Relaxed point defects in Zn4V2O9 (P21)

Each is one defect in a periodic cell, named by the atoms that it adds and removes. Nearby atoms may have rearranged, and its site needn't be the most stable one. Unless it was free, the lattice is the bulk crystal's, which may come from another functional.

Rh in place of one V atom (O72RhV15Zn32, charge -2), loosely relaxed in r2SCAN:
120
Lattice="-4.9793 0 -9.155 9.6683 -8.135 -0.0452 -9.6683 -8.135 0.0452" pbc="T T T"
V -6.571 -10.709 -9.105
V -3.606 -6.741 -9.136
V 0.053 -6.766 -8.933
V -9.733 -6.754 -8.771
O -1.842 -11.208 -8.665
O -1.815 -3.163 -8.71
O -6.619 -12.336 -8.627
O -6.636 -4.32 -8.62
O -5.096 -14.697 -8.535
O -5.261 -6.677 -8.453
Zn -3.544 -10.307 -8.372
Zn -3.457 -2.099 -8.339
O 0.85 -10.679 -8.201
O -8.783 -10.75 -8.148
O 0.154 -5.332 -8.058
O 3.348 -9.621 -8.032
O -9.507 -5.284 -7.985
O -6.526 -9.508 -7.871
O -0.378 -8.005 -7.795
O -2.574 -6.329 -7.792
O -9.759 -8.04 -7.652
O -11.9 -6.517 -7.679
Zn 4.42 -8.108 -7.31
Zn -5.353 -13.214 -7.199
Zn -2.15 -12.772 -7.238
Zn -2.11 -4.515 -7.192
Zn -5.419 -4.98 -7.091
O -3.929 -11.927 -6.998
Zn -5.446 -8.133 -6.957
O -3.93 -3.774 -6.982
Zn 1.03 -9.108 -6.922
Zn 1.011 -12.167 -6.777
Zn -8.43 -9.179 -6.811
O -3.708 -9.085 -6.824
Zn 1.038 -4.089 -6.782
O -3.643 -0.979 -6.691
Zn -2.065 -7.95 -6.606
Zn -11.699 -8.016 -6.481
O 2.37 -7.866 -6.226
O 2.602 -5.069 -6.11
O -7.113 -5.033 -6.026
O -4.87 -14.805 -5.863
O -0.872 -12.069 -5.86
O -7.212 -7.871 -5.935
O -0.81 -3.923 -5.851
O -4.87 -6.563 -5.84
Zn -4.063 -10.615 -5.574
O 1.418 -10.553 -5.609
O -0.923 -9.222 -5.591
O -8.132 -10.644 -5.488
O -10.491 -9.207 -5.49
Zn -4.04 -2.474 -5.521
V 2.24 -6.505 -5.169
O -2.299 -6.769 -4.966
V -7.415 -6.421 -4.995
O -2.324 -14.873 -4.905
V -1.047 -10.699 -4.782
O 0.64 -6.354 -4.674
V -0.987 -2.553 -4.74
O 4.036 -10.255 -4.626
O -9.023 -6.313 -4.551
O -5.602 -10.441 -4.464
V -3.977 -14.781 -4.406
V -3.939 -6.592 -4.398
O -2.684 -10.819 -4.206
V 2.431 -10.438 -4.188
O -2.626 -2.653 -4.175
V -7.21 -10.55 -4.013
O -4.169 -13.261 -3.651
O 3.217 -6.592 -3.726
O -4.02 -5.085 -3.678
Zn -0.928 -14.64 -3.57
O -6.439 -6.454 -3.562
Zn -0.924 -6.489 -3.59
O 2.304 -11.882 -3.334
O -0.136 -10.648 -3.316
O -4.176 -7.953 -3.293
O 5.533 -7.983 -3.306
O -0.023 -2.538 -3.326
O -7.524 -9.112 -3.069
O 2.065 -9.071 -3.121
O 2.317 -3.839 -3.042
Zn -2.97 -12.019 -2.6
Zn -2.966 -3.857 -2.561
Zn 3.719 -5.093 -2.458
Zn -5.999 -8.114 -2.351
Zn 3.653 -8.138 -2.435
O -1.366 -13.143 -2.316
O -1.319 -4.983 -2.341
O -0.981 -15.989 -2.165
Zn -6.292 -4.968 -2.158
Zn 0.471 -4.098 -2.158
Zn 0.314 -12.091 -2.066
Zn 0.39 -9.026 -2.054
O -1.079 -7.79 -2.139
Zn 6.86 -8.568 -2.006
Zn -2.908 -8.512 -1.919
Zn -9.134 -9.027 -1.808
O -4.637 -12.081 -1.437
O -2.507 -10.361 -1.392
O -4.721 -3.95 -1.433
O -2.463 -2.267 -1.382
O 1.628 -13.074 -1.192
O 4.484 -9.392 -1.157
O 1.329 -5.61 -1.225
O -5.133 -9.394 -1.083
O 3.897 -6.599 -1.094
O -5.999 -6.671 -0.941
Zn -1.382 -14.361 -0.769
Zn -1.558 -6.121 -0.75
O 0.178 -2.716 -0.676
O 0.07 -10.559 -0.62
O 1.606 -8.348 -0.497
O 6.571 -7.177 -0.475
O -3.279 -7.036 -0.539
V -5.011 -10.861 -0.267
V 4.625 -10.835 -0.312
O -8.031 -8.655 -0.248
Rh -7.925 -6.638 -0.216
V -1.454 -2.693 -0.01

Rh in place of one V atom (O72RhV15Zn32), loosely relaxed in r2SCAN:
120
Lattice="-4.9793 0 -9.155 9.6683 -8.135 -0.0452 -9.6683 -8.135 0.0452" pbc="T T T"
V -3.612 -6.753 -9.122
V 0.055 -6.719 -8.926
V -9.651 -6.732 -8.777
O -1.844 -11.178 -8.696
O -1.839 -3.062 -8.749
O -6.582 -12.421 -8.648
O -6.584 -4.296 -8.632
O -5.053 -14.752 -8.523
Zn -3.51 -10.192 -8.389
O -5.26 -6.681 -8.427
Zn -3.512 -2.105 -8.405
O 0.847 -10.652 -8.157
O -8.826 -10.668 -8.086
O 0.101 -5.261 -8.078
O 3.389 -9.644 -8.037
O -9.509 -5.271 -7.969
O -6.308 -9.652 -7.93
O -0.365 -7.952 -7.786
O -2.581 -6.313 -7.793
O -2.456 -14.421 -7.638
O -9.961 -7.963 -7.627
Zn -2.093 -4.484 -7.266
Zn -5.331 -13.196 -7.166
Zn -2.113 -12.555 -7.171
Zn 4.277 -8.093 -7.195
Zn -5.4 -5 -7.064
O -3.94 -11.865 -7.003
Zn -5.471 -8.159 -6.968
O -3.932 -3.76 -7.017
Zn 1.06 -12.15 -6.772
Zn 0.968 -9.092 -6.829
O -3.677 -9.035 -6.805
Zn 1.064 -4.081 -6.809
O -3.642 -0.93 -6.845
Zn -8.668 -9.171 -6.704
Zn -2.05 -7.896 -6.575
Zn -11.704 -7.957 -6.465
O 2.408 -7.892 -6.218
O -7.286 -7.913 -6.068
O 2.593 -5.088 -6.11
O -7.108 -5.058 -6.004
O -0.82 -3.94 -5.87
O -4.875 -14.774 -5.84
O -0.805 -12.025 -5.829
O -4.924 -6.608 -5.795
Zn -4.071 -10.555 -5.578
O 1.527 -10.57 -5.563
O -0.86 -9.178 -5.598
Zn -4.059 -2.425 -5.6
O -8.103 -10.676 -5.491
O -10.503 -9.247 -5.516
V 2.242 -6.51 -5.154
V -7.442 -6.494 -5.048
O -2.314 -14.872 -4.935
O -2.332 -6.715 -4.936
V -1.045 -10.648 -4.766
V -1.045 -2.601 -4.766
O 0.633 -6.396 -4.688
O -9.051 -6.379 -4.628
O 4.085 -10.396 -4.53
V -3.963 -14.763 -4.395
O -5.574 -10.45 -4.426
V -3.97 -6.616 -4.369
O -2.678 -10.776 -4.206
O -2.683 -2.692 -4.216
V 2.47 -10.493 -4.114
V -7.189 -10.595 -4.027
O 3.211 -6.567 -3.713
Zn -0.93 -14.636 -3.58
O -4.121 -13.261 -3.605
O -6.523 -6.567 -3.574
Zn -0.922 -6.494 -3.584
O -4.172 -5.138 -3.568
O -0.079 -2.593 -3.354
O -0.113 -10.606 -3.335
O -4.173 -7.972 -3.27
O 5.532 -7.981 -3.335
O 2.257 -11.907 -3.124
O -7.558 -9.157 -3.095
O 2.117 -9.08 -3.134
O 2.318 -3.867 -3.036
Zn -2.923 -11.995 -2.582
Zn -2.986 -3.872 -2.581
Zn -6.03 -8.165 -2.352
Zn 3.666 -8.113 -2.417
Zn 3.758 -5.067 -2.44
O -1.295 -13.125 -2.342
Zn -6.1 -5.048 -2.302
O -1.331 -4.979 -2.345
O -1.034 -15.976 -2.173
Zn 0.433 -12.159 -2.186
Zn 0.481 -4.123 -2.168
Zn 0.411 -9.035 -2.065
O -1.067 -7.8 -2.135
Zn -9.274 -9.113 -2.047
Zn 6.799 -8.543 -1.95
Zn -2.889 -8.554 -1.907
O -4.606 -12.032 -1.412
O -2.421 -10.381 -1.365
O -4.687 -3.95 -1.382
O -2.441 -2.263 -1.383
O 1.557 -13.524 -1.334
O 4.564 -9.367 -1.163
O 1.303 -5.625 -1.207
O -5.061 -9.335 -1.078
O 3.9 -6.584 -1.093
O -5.958 -6.662 -0.885
Zn -1.364 -14.329 -0.764
Zn -1.501 -6.126 -0.762
O 0.233 -10.726 -0.711
O 0.237 -2.632 -0.735
O -8.012 -8.462 -0.538
O 1.592 -8.372 -0.494
O 6.582 -7.118 -0.459
O -3.193 -7.085 -0.446
V -4.987 -10.806 -0.253
V 4.654 -10.808 -0.297
Rh -7.881 -6.699 -0.08
V -1.416 -10.801 -0.005
V -1.417 -2.681 -0.033

Rh in place of one V atom (O72RhV15Zn32, charge +2, atomic moments summing to 1.8 μB), loosely relaxed in r2SCAN:
120
Lattice="-4.9793 0 -9.155 9.6683 -8.135 -0.0452 -9.6683 -8.135 0.0452" pbc="T T T"
V -3.629 -6.765 -9.124
V 0.041 -6.714 -8.916
V -9.709 -6.708 -8.798
O -6.555 -12.474 -8.657
O -1.838 -11.168 -8.73
O -1.843 -3.048 -8.748
O -6.577 -4.292 -8.636
O -5.076 -14.79 -8.537
Zn -3.489 -10.16 -8.419
O -5.276 -6.697 -8.426
Zn -3.56 -2.218 -8.337
O 0.852 -10.662 -8.151
O -8.842 -10.651 -8.081
O 0.07 -5.254 -8.068
O 3.393 -9.644 -8.02
O -6.287 -9.703 -7.918
O -9.648 -5.256 -7.944
O -0.363 -7.963 -7.792
O -2.592 -6.333 -7.8
O -2.553 -14.411 -7.69
O -10.046 -7.937 -7.65
Zn -2.065 -4.518 -7.279
Zn -2.056 -12.511 -7.192
Zn -5.374 -13.139 -7.094
Zn 4.235 -8.139 -7.089
Zn -5.41 -5.025 -7.07
O -3.907 -11.89 -7.004
Zn -5.485 -8.174 -6.967
O -3.924 -3.793 -7.001
Zn 1.058 -12.154 -6.777
Zn 0.965 -9.102 -6.816
O -3.682 -9.049 -6.811
Zn 1.044 -4.066 -6.802
O -3.657 -0.948 -6.842
Zn -8.708 -9.158 -6.709
Zn -2.05 -7.909 -6.594
Zn -11.713 -8.003 -6.432
O 2.395 -7.892 -6.195
O -7.309 -7.92 -6.084
O 2.565 -5.081 -6.101
O -7.126 -5.075 -6.019
O -4.856 -14.745 -5.884
O -0.826 -3.944 -5.865
O -0.793 -12.009 -5.811
O -4.925 -6.626 -5.797
Zn -4.068 -10.56 -5.582
O -0.854 -9.167 -5.598
Zn -4.06 -2.466 -5.572
O -8.116 -10.663 -5.473
O 1.537 -10.581 -5.537
O -10.482 -9.244 -5.509
V -7.461 -6.504 -5.058
V 2.236 -6.505 -5.132
O -2.313 -14.865 -4.962
O -2.312 -6.703 -4.962
V -1.041 -10.628 -4.762
V -1.037 -2.607 -4.767
O -9.068 -6.385 -4.634
O 0.646 -6.401 -4.631
O 4.082 -10.434 -4.502
V -3.965 -14.753 -4.403
O -5.579 -10.438 -4.436
V -3.942 -6.604 -4.395
O -2.674 -10.757 -4.205
O -2.67 -2.675 -4.21
V 2.468 -10.512 -4.085
V -7.191 -10.593 -4.018
O 3.265 -6.563 -3.732
Zn -0.943 -14.653 -3.583
O -4.096 -13.262 -3.595
O -6.539 -6.563 -3.576
Zn -0.934 -6.503 -3.571
O -4.162 -5.107 -3.608
O -0.097 -10.575 -3.328
O 5.554 -7.97 -3.35
O -4.146 -7.941 -3.275
O -0.081 -2.611 -3.345
O 2.264 -11.933 -3.052
O 2.134 -9.082 -3.131
O -7.556 -9.168 -3.033
O 2.321 -3.876 -3.047
Zn -2.941 -11.959 -2.589
Zn -2.951 -3.865 -2.58
O -1.282 -13.102 -2.362
Zn -5.986 -8.156 -2.417
Zn 3.678 -8.11 -2.414
Zn 3.76 -5.06 -2.421
Zn -5.952 -5.019 -2.439
O -1.325 -4.983 -2.339
Zn 0.431 -12.128 -2.247
Zn 0.488 -4.135 -2.163
O -1.019 -15.953 -2.132
Zn -9.317 -9.155 -2.099
Zn 0.411 -9.008 -2.069
O -1.09 -7.798 -2.114
Zn -2.903 -8.558 -1.88
Zn 6.787 -8.531 -1.919
O 1.351 -13.639 -1.35
O -4.618 -11.989 -1.416
O -4.639 -3.961 -1.377
O -2.419 -2.249 -1.38
O -2.408 -10.385 -1.345
O 4.612 -9.366 -1.18
O 1.301 -5.63 -1.2
O -5.061 -9.278 -1.069
O 3.901 -6.585 -1.096
O -6.051 -6.614 -0.892
Zn -1.444 -14.245 -0.756
Zn -1.513 -6.125 -0.758
O 0.246 -10.76 -0.713
O 0.247 -2.605 -0.731
O -8.025 -8.43 -0.472
O 1.583 -8.385 -0.503
O 6.578 -7.1 -0.448
O -3.241 -7.035 -0.439
V -5 -10.769 -0.252
V 4.676 -10.806 -0.309
Rh -7.993 -6.711 -0.071
V -1.393 -10.829 -0.004
V -1.417 -2.674 -0.025

Rh in place of one V atom (O72RhV15Zn32, charge -4), loosely relaxed in r2SCAN:
120
Lattice="-4.9793 0 -9.155 9.6683 -8.135 -0.0452 -9.6683 -8.135 0.0452" pbc="T T T"
V -3.621 -6.771 -9.128
V -6.298 -2.694 -9.139
V 0.049 -6.726 -8.9
O -1.831 -11.176 -8.732
V -9.775 -6.647 -8.717
O -1.837 -2.991 -8.696
O -6.544 -4.315 -8.58
Zn -3.303 -1.7 -8.602
O -6.672 -12.345 -8.532
O -5.114 -14.699 -8.45
Zn -3.523 -10.259 -8.399
O -5.272 -6.702 -8.433
O -8.799 -10.664 -8.129
O 0.832 -10.627 -8.068
O -6.323 -9.58 -7.977
O 3.415 -9.642 -7.985
O 0.049 -5.258 -8.04
O -9.349 -5.237 -7.921
O -2.593 -6.327 -7.799
O -9.799 -8.034 -7.713
O -0.359 -7.962 -7.741
O -11.71 -6.399 -7.615
Zn -2.112 -4.459 -7.269
Zn -5.363 -13.205 -7.169
Zn -2.114 -12.678 -7.231
Zn 4.329 -8.066 -7.222
O -3.924 -11.904 -7.004
Zn -5.427 -8.182 -6.964
Zn -5.394 -5.04 -7.028
Zn 1.089 -4.088 -6.858
O -3.921 -3.872 -6.879
O -3.635 -9.072 -6.817
Zn 0.98 -9.112 -6.753
O -3.606 -0.927 -6.835
Zn 1.098 -12.147 -6.705
Zn -8.599 -9.176 -6.735
Zn -2.015 -7.92 -6.56
Zn -11.674 -7.9 -6.425
O 2.409 -7.918 -6.165
O -7.225 -7.947 -6.051
O 2.589 -5.102 -6.064
O -0.843 -12 -5.852
O -7.068 -5.078 -5.938
O -0.826 -3.898 -5.869
O -4.868 -14.802 -5.798
O -4.891 -6.661 -5.79
Zn -4.034 -10.59 -5.583
Zn -4.067 -2.429 -5.637
O -8.111 -10.703 -5.546
O 1.555 -10.632 -5.481
O -10.494 -9.21 -5.526
O -0.803 -9.181 -5.527
V 2.201 -6.528 -5.13
V -7.445 -6.538 -5.032
O -2.287 -6.728 -4.938
O -2.301 -14.832 -4.829
V -1.045 -2.561 -4.763
V -1.033 -10.68 -4.733
O -9.086 -6.439 -4.729
O 0.57 -6.421 -4.718
O -5.569 -10.496 -4.488
O 4.111 -10.432 -4.484
V -3.951 -14.738 -4.359
V -3.933 -6.646 -4.366
O -2.68 -10.751 -4.191
O -2.688 -2.66 -4.202
V -7.191 -10.598 -4.077
V 2.501 -10.572 -4.023
O -4.272 -13.221 -3.634
O -6.551 -6.607 -3.556
O 3.077 -6.595 -3.643
Zn -0.817 -14.599 -3.457
Zn -0.915 -6.545 -3.526
O -4.14 -5.153 -3.542
O -0.08 -10.737 -3.304
O -4.153 -7.984 -3.326
O 5.463 -7.949 -3.319
O -0.092 -2.575 -3.342
O -7.598 -9.142 -3.249
O 2.108 -9.152 -3.062
O 2.346 -11.965 -2.981
O 2.291 -3.833 -3.026
Zn -3.065 -11.969 -2.592
Zn -2.919 -3.859 -2.572
O -1.549 -13.092 -2.352
Zn 3.632 -8.128 -2.384
Zn 3.685 -5.085 -2.426
Zn -5.879 -5.038 -2.395
O -1.299 -4.999 -2.317
O -1.216 -16.112 -2.246
Zn 0.4 -12.314 -2.124
Zn -6.374 -8.076 -2.083
O -1.097 -7.855 -2.108
Zn 0.488 -4.085 -2.135
Zn 0.355 -9.124 -2.036
Zn -9.266 -8.967 -2.039
Zn 6.664 -8.616 -1.886
O 0.697 -14.165 -1.845
Zn -3.008 -8.504 -1.815
O -4.706 -12.023 -1.409
O -2.489 -10.354 -1.371
O -4.575 -3.882 -1.364
O -2.372 -2.309 -1.311
O 4.69 -9.305 -1.158
O 1.315 -5.631 -1.215
O -5.1 -9.295 -1.141
O 3.885 -6.597 -1.072
Zn -1.252 -14.434 -0.875
O -6.004 -6.388 -0.933
O 0.195 -10.798 -0.698
O -7.909 -8.387 -0.702
Zn -1.595 -6.104 -0.7
O 0.311 -2.635 -0.683
O -3.323 -6.974 -0.557
O 1.568 -8.401 -0.49
O 6.578 -7.093 -0.413
V -5.002 -10.758 -0.265
V 4.706 -10.774 -0.263
Rh 1.743 -14.525 -0.17
V -1.488 -10.787 -0.006

Rh in place of one V atom (O72RhV15Zn32, charge -3, atomic moments summing to 0.9 μB), loosely relaxed in r2SCAN:
120
Lattice="-4.9793 0 -9.155 9.6683 -8.135 -0.0452 -9.6683 -8.135 0.0452" pbc="T T T"
V -3.624 -6.769 -9.124
V -6.307 -2.703 -9.137
V 0.061 -6.73 -8.903
O -1.816 -11.164 -8.721
V -9.762 -6.648 -8.721
O -1.84 -3.006 -8.699
O -6.554 -4.324 -8.582
Zn -3.318 -1.717 -8.611
O -6.67 -12.324 -8.54
O -5.138 -14.688 -8.433
Zn -3.521 -10.254 -8.395
O -5.269 -6.702 -8.432
O -8.819 -10.659 -8.132
O 0.832 -10.63 -8.072
O 3.423 -9.658 -7.982
O -6.316 -9.577 -7.987
O 0.079 -5.268 -8.049
O -9.323 -5.249 -7.923
O -2.587 -6.326 -7.805
O -9.822 -8.041 -7.729
O -0.354 -7.964 -7.745
O -11.7 -6.365 -7.614
Zn -2.121 -4.461 -7.257
Zn -5.361 -13.201 -7.172
Zn -2.139 -12.67 -7.198
Zn 4.333 -8.058 -7.233
O -3.934 -11.883 -7.001
Zn -5.43 -8.182 -6.955
Zn -5.399 -5.041 -7.022
Zn 1.09 -4.079 -6.853
O -3.928 -3.869 -6.886
O -3.634 -9.064 -6.816
O -3.609 -0.928 -6.841
Zn 1.097 -12.151 -6.697
Zn -8.618 -9.164 -6.729
Zn 0.978 -9.113 -6.746
Zn -2.013 -7.916 -6.56
Zn -11.688 -7.884 -6.443
O 2.406 -7.916 -6.171
O -7.232 -7.938 -6.067
O 2.587 -5.096 -6.065
O -7.066 -5.071 -5.927
O -0.825 -3.891 -5.877
O -4.874 -14.799 -5.787
O -0.837 -11.994 -5.849
O -4.89 -6.659 -5.78
O -8.113 -10.691 -5.552
Zn -4.042 -10.577 -5.578
Zn -4.066 -2.424 -5.647
O 1.568 -10.63 -5.48
O -10.508 -9.199 -5.526
O -0.802 -9.181 -5.521
V 2.2 -6.524 -5.138
V -7.443 -6.538 -5.031
O -2.286 -6.72 -4.941
O -2.308 -14.834 -4.821
V -1.052 -2.553 -4.771
V -1.036 -10.679 -4.727
O -9.082 -6.439 -4.737
O 0.573 -6.41 -4.73
O -5.574 -10.492 -4.482
O 4.12 -10.43 -4.474
V -3.954 -14.742 -4.352
V -3.926 -6.643 -4.361
O -2.678 -10.754 -4.191
O -2.69 -2.662 -4.206
V -7.194 -10.6 -4.081
V 2.515 -10.571 -4.025
O -4.274 -13.225 -3.62
O -6.549 -6.616 -3.553
O 3.072 -6.593 -3.649
Zn -0.81 -14.596 -3.456
Zn -0.908 -6.545 -3.529
O -4.139 -5.153 -3.529
O -0.097 -2.579 -3.354
O -0.073 -10.741 -3.308
O -7.603 -9.145 -3.273
O -4.135 -7.985 -3.328
O 5.454 -7.959 -3.312
O 2.121 -9.155 -3.063
O 2.365 -11.957 -2.983
O 2.292 -3.837 -3.028
Zn -3.064 -11.973 -2.585
Zn -2.915 -3.86 -2.574
Zn 3.633 -8.118 -2.385
Zn -5.881 -5.052 -2.394
Zn 3.69 -5.081 -2.431
O -1.214 -16.115 -2.254
O -1.551 -13.091 -2.345
O -1.299 -5.003 -2.318
Zn 0.409 -12.327 -2.131
Zn -6.421 -8.076 -2.056
O -1.079 -7.856 -2.11
Zn 0.486 -4.09 -2.144
Zn 0.37 -9.123 -2.039
Zn -9.267 -8.972 -2.038
O 0.71 -14.175 -1.862
Zn 6.676 -8.62 -1.907
Zn -2.987 -8.503 -1.826
O -4.706 -12.013 -1.395
O -2.482 -10.352 -1.37
O -4.581 -3.881 -1.347
O -2.39 -2.31 -1.303
O 1.309 -5.641 -1.214
O -5.115 -9.301 -1.136
O 4.667 -9.318 -1.138
O 3.895 -6.594 -1.072
Zn -1.223 -14.448 -0.882
O -5.999 -6.387 -0.919
O 0.208 -10.793 -0.705
O -7.919 -8.464 -0.721
Zn -1.593 -6.106 -0.703
O 0.288 -2.669 -0.681
O -3.322 -6.984 -0.557
O 1.577 -8.397 -0.486
O 6.579 -7.106 -0.411
V -5.019 -10.752 -0.263
V 4.704 -10.777 -0.257
Rh 1.734 -14.498 -0.156
V -1.467 -10.776 -0.015

Rh in place of one V atom (O72RhV15Zn32, charge -1, atomic moments summing to 0.9 μB), loosely relaxed in r2SCAN:
120
Lattice="-4.9793 0 -9.155 9.6683 -8.135 -0.0452 -9.6683 -8.135 0.0452" pbc="T T T"
V -6.492 -10.741 -9.124
V -3.603 -6.746 -9.139
V 0.053 -6.75 -8.934
V -9.712 -6.756 -8.773
O -1.816 -11.111 -8.67
O -1.839 -3.115 -8.74
O -6.594 -12.365 -8.628
O -6.643 -4.332 -8.617
O -5.084 -14.751 -8.519
Zn -3.53 -10.222 -8.383
O -5.254 -6.676 -8.449
Zn -3.505 -2.092 -8.4
O 0.874 -10.664 -8.185
O -8.808 -10.723 -8.132
O 0.138 -5.307 -8.075
O 3.375 -9.659 -8.024
O -9.491 -5.283 -8
O -6.466 -9.548 -7.898
O -0.363 -7.99 -7.79
O -2.572 -6.317 -7.802
O -2.283 -14.475 -7.742
O -9.859 -8.011 -7.612
Zn -5.34 -13.198 -7.196
Zn -2.129 -12.61 -7.237
Zn 4.314 -8.106 -7.22
Zn -2.12 -4.49 -7.23
Zn -5.417 -4.975 -7.077
O -3.942 -11.874 -7.016
Zn -5.452 -8.127 -6.959
O -3.942 -3.746 -7.012
Zn 1.004 -9.104 -6.866
Zn 1.032 -12.162 -6.782
Zn -8.474 -9.17 -6.824
O -3.696 -9.045 -6.809
Zn 1.027 -4.081 -6.79
O -3.639 -0.931 -6.789
Zn -2.049 -7.927 -6.596
Zn -11.695 -7.948 -6.508
O 2.413 -7.881 -6.23
O 2.581 -5.071 -6.111
O -7.235 -7.87 -5.988
O -7.113 -5.023 -5.997
O -4.865 -14.755 -5.859
O -0.834 -12.039 -5.86
O -0.828 -3.921 -5.873
O -4.9 -6.555 -5.816
Zn -4.052 -10.578 -5.575
O 1.46 -10.561 -5.571
O -0.886 -9.196 -5.577
Zn -4.047 -2.424 -5.572
O -8.155 -10.634 -5.498
O -10.554 -9.212 -5.479
V 2.239 -6.504 -5.168
O -2.305 -6.747 -4.965
V -7.417 -6.437 -5.003
O -2.301 -14.844 -4.949
V -1.033 -10.677 -4.767
V -1.026 -2.565 -4.756
O 0.633 -6.396 -4.691
O 4.051 -10.369 -4.575
O -9.026 -6.339 -4.571
O -5.603 -10.456 -4.485
V -3.949 -14.757 -4.417
V -3.942 -6.601 -4.39
O -2.673 -10.808 -4.206
O -2.666 -2.68 -4.198
V 2.441 -10.487 -4.138
V -7.209 -10.568 -4.041
O 3.21 -6.565 -3.726
Zn -0.931 -14.64 -3.58
O -4.119 -13.263 -3.617
Zn -0.926 -6.499 -3.587
O -4.057 -5.124 -3.616
O -6.48 -6.472 -3.539
O 5.539 -7.979 -3.358
O -0.128 -10.648 -3.309
O -4.17 -7.975 -3.302
O -0.062 -2.555 -3.331
O 2.235 -11.908 -3.201
O -7.533 -9.127 -3.107
O 2.098 -9.082 -3.13
O 2.31 -3.845 -3.052
Zn -2.911 -12.018 -2.582
Zn -2.973 -3.864 -2.57
Zn 3.735 -5.074 -2.454
Zn -5.992 -8.154 -2.389
Zn 3.665 -8.115 -2.444
O -1.279 -13.138 -2.309
O -1.327 -4.994 -2.34
O -1.02 -15.985 -2.175
Zn 0.47 -4.124 -2.172
Zn 0.443 -12.151 -2.075
Zn 0.397 -9.039 -2.065
O -1.078 -7.804 -2.136
Zn -6.25 -5.006 -2.129
Zn -9.238 -9.124 -1.968
Zn 6.812 -8.563 -1.989
Zn -2.904 -8.544 -1.923
O -4.617 -12.071 -1.428
O -2.464 -10.381 -1.382
O -4.721 -3.944 -1.405
O -2.46 -2.272 -1.381
O 4.569 -9.354 -1.187
O 1.327 -5.631 -1.237
O -5.093 -9.386 -1.1
O 3.898 -6.595 -1.1
O 1.712 -13.151 -1.009
O -6 -6.75 -0.916
Zn -1.372 -14.366 -0.767
Zn -1.547 -6.139 -0.753
O 0.138 -10.621 -0.654
O 0.175 -2.731 -0.699
O 1.604 -8.362 -0.499
O -3.259 -7.082 -0.493
O 6.576 -7.15 -0.476
O -8.088 -8.635 -0.421
V -5.008 -10.848 -0.271
V 4.662 -10.792 -0.314
Rh -7.927 -6.745 -0.142
V -1.459 -2.71 -0.011

Rh in place of one V atom (O72RhV15Zn32, charge +1, atomic moments summing to 0.9 μB), loosely relaxed in r2SCAN:
120
Lattice="-4.9793 0 -9.155 9.6683 -8.135 -0.0452 -9.6683 -8.135 0.0452" pbc="T T T"
V -3.63 -6.761 -9.123
V 0.049 -6.714 -8.921
V -9.722 -6.705 -8.797
O -1.845 -3.058 -8.751
O -1.834 -11.174 -8.718
O -6.57 -12.444 -8.65
O -6.584 -4.293 -8.635
O -5.082 -14.78 -8.51
Zn -3.5 -10.192 -8.396
O -5.279 -6.692 -8.427
Zn -3.555 -2.206 -8.341
O 0.858 -10.655 -8.153
O -8.845 -10.655 -8.082
O 0.077 -5.257 -8.065
O 3.396 -9.646 -8.019
O -9.608 -5.252 -7.957
O -6.306 -9.678 -7.92
O -0.359 -7.96 -7.795
O -2.593 -6.328 -7.8
O -2.509 -14.448 -7.685
O -10.01 -7.945 -7.652
Zn -2.064 -4.512 -7.275
Zn -2.073 -12.567 -7.202
Zn -5.335 -13.184 -7.131
Zn 4.259 -8.118 -7.129
Zn -5.41 -5.02 -7.073
O -3.908 -11.89 -7.009
Zn -5.479 -8.171 -6.965
O -3.924 -3.792 -6.997
Zn 1.054 -12.151 -6.774
Zn 0.969 -9.098 -6.816
O -3.683 -9.046 -6.809
Zn 1.066 -4.072 -6.81
O -3.657 -0.954 -6.83
Zn -8.698 -9.158 -6.71
Zn -2.052 -7.912 -6.601
Zn -11.723 -7.975 -6.459
O 2.401 -7.895 -6.199
O -7.303 -7.916 -6.076
O 2.585 -5.086 -6.104
O -7.121 -5.069 -6.019
O -0.818 -3.937 -5.869
O -4.874 -14.765 -5.842
O -0.806 -12.012 -5.824
O -4.922 -6.621 -5.793
Zn -4.073 -10.573 -5.588
O -0.857 -9.172 -5.609
Zn -4.062 -2.456 -5.573
O -8.108 -10.662 -5.479
O 1.539 -10.582 -5.541
O -10.495 -9.239 -5.521
V -7.465 -6.497 -5.059
V 2.243 -6.506 -5.139
O -2.315 -14.867 -4.952
O -2.308 -6.702 -4.964
V -1.051 -10.634 -4.771
V -1.037 -2.599 -4.773
O 0.643 -6.395 -4.656
O -9.074 -6.375 -4.646
O 4.083 -10.438 -4.497
V -3.962 -14.758 -4.392
O -5.577 -10.435 -4.432
V -3.937 -6.603 -4.396
O -2.681 -10.758 -4.205
O -2.669 -2.681 -4.212
V 2.467 -10.517 -4.087
V -7.189 -10.589 -4.019
O 3.233 -6.567 -3.711
Zn -0.941 -14.646 -3.58
O -4.111 -13.258 -3.596
O -6.554 -6.558 -3.575
Zn -0.924 -6.501 -3.575
O -4.166 -5.112 -3.603
O -0.076 -2.608 -3.354
O -0.105 -10.574 -3.342
O 5.548 -7.977 -3.334
O -4.15 -7.942 -3.282
O 2.257 -11.941 -3.071
O 2.13 -9.094 -3.123
O -7.555 -9.162 -3.044
O 2.322 -3.868 -3.043
Zn -2.935 -11.974 -2.587
Zn -2.955 -3.863 -2.581
O -1.291 -13.109 -2.356
Zn -5.988 -8.154 -2.415
Zn 3.675 -8.113 -2.412
Zn 3.76 -5.064 -2.43
Zn -5.966 -5.021 -2.424
O -1.33 -4.984 -2.338
Zn 0.413 -12.118 -2.234
Zn 0.484 -4.132 -2.164
O -1.009 -15.959 -2.145
Zn -9.306 -9.153 -2.084
Zn 0.408 -9.013 -2.062
O -1.088 -7.796 -2.118
Zn -2.906 -8.554 -1.884
Zn 6.806 -8.527 -1.931
O -4.614 -12.008 -1.408
O -2.422 -10.381 -1.352
O -4.644 -3.956 -1.38
O -2.426 -2.247 -1.38
O 1.37 -13.499 -1.207
O 4.592 -9.37 -1.17
O 1.297 -5.629 -1.203
O -5.072 -9.303 -1.081
O 3.899 -6.583 -1.09
O -6.041 -6.628 -0.92
Zn -1.528 -6.13 -0.756
Zn -1.408 -14.265 -0.748
O 0.234 -10.73 -0.713
O 0.24 -2.615 -0.731
O 1.584 -8.379 -0.495
O 6.58 -7.097 -0.459
O -3.259 -7.037 -0.457
O -8.032 -8.458 -0.437
V -5.001 -10.782 -0.254
V 4.671 -10.809 -0.303
Rh -7.973 -6.722 -0.105
V -1.407 -10.812 -0.003
V -1.423 -2.674 -0.024
